Relaxed surfaces of TiAl3 (Pm-3m)

Miller indices refer to the conventional cell with roughly a = 4.0 Å. A slab's termination, or an adsorbate's site, needn't be the most stable one. Unless it was free, the lattice is the bulk crystal's, which may come from another functional.

A (100) slab (12 Al and 4 Ti atoms), relaxed in r2SCAN with the first 8 atoms held:
16
Lattice="3.9561 0 0 0 3.9561 0 0 0 28.5464" pbc="T T F"
Ti 0 0 11.306
Al 1.978 1.978 11.306
Al 1.978 0 13.284
Al 0 1.978 13.284
Ti 0 0 15.262
Al 1.978 1.978 15.262
Al 1.978 0 17.24
Al 0 1.978 17.24
Al 1.978 1.978 7.22
Ti 0 0 7.481
Al 1.978 0 9.3
Al 0 1.978 9.3
Ti 0 0 19.2
Al 1.978 1.978 19.253
Al 1.978 0 21.236
Al 0 1.978 21.236

A (211) slab (42 Al and 14 Ti atoms), relaxed in r2SCAN:
56
Lattice="5.5948 0 0 0 13.7044 0 0 0 26.0055" pbc="T T F"
Al 0 11.517 7.333
Ti 2.797 11.494 7.565
Al 1.402 0.085 8.023
Al 4.193 0.085 8.023
Al 1.391 6.941 8.083
Al 4.204 6.941 8.083
Al 2.797 2.326 8.813
Al 2.797 9.118 8.851
Ti 0 9.177 9.043
Ti 0 2.223 9.11
Al 1.384 4.573 9.61
Al 4.211 4.573 9.61
Al 1.384 11.442 9.785
Al 4.211 11.442 9.785
Al 0 6.83 10.523
Ti 2.797 6.826 10.597
Al 0 13.692 10.561
Ti 2.797 13.695 10.626
Al 1.414 2.292 11.37
Al 4.181 2.292 11.37
Al 1.403 9.135 11.391
Al 4.192 9.135 11.391
Al 2.797 4.567 12.132
Ti 0 4.567 12.206
Ti 0 11.418 12.212
Al 2.797 11.419 12.212
Al 1.399 0 13.003
Al 4.196 0 13.003
Al 1.399 6.852 13.003
Al 4.196 6.852 13.003
Al 0 2.286 13.794
Ti 2.797 2.286 13.794
Ti 2.797 9.137 13.799
Al 0 9.137 13.873
Al 1.395 4.569 14.614
Al 4.2 4.569 14.614
Al 1.384 11.413 14.635
Al 4.211 11.413 14.635
Ti 0 0.01 15.38
Al 2.797 0.012 15.445
Ti 0 6.878 15.408
Al 2.797 6.874 15.482
Al 1.413 2.262 16.22
Al 4.181 2.262 16.22
Al 1.413 9.131 16.396
Al 4.181 9.131 16.396
Ti 2.797 11.482 16.895
Ti 2.797 4.527 16.962
Al 0 4.586 17.155
Al 0 11.378 17.193
Al 1.407 6.763 17.923
Al 4.188 6.763 17.923
Al 1.395 13.619 17.983
Al 4.199 13.619 17.983
Ti 0 2.211 18.44
Al 2.797 2.188 18.673
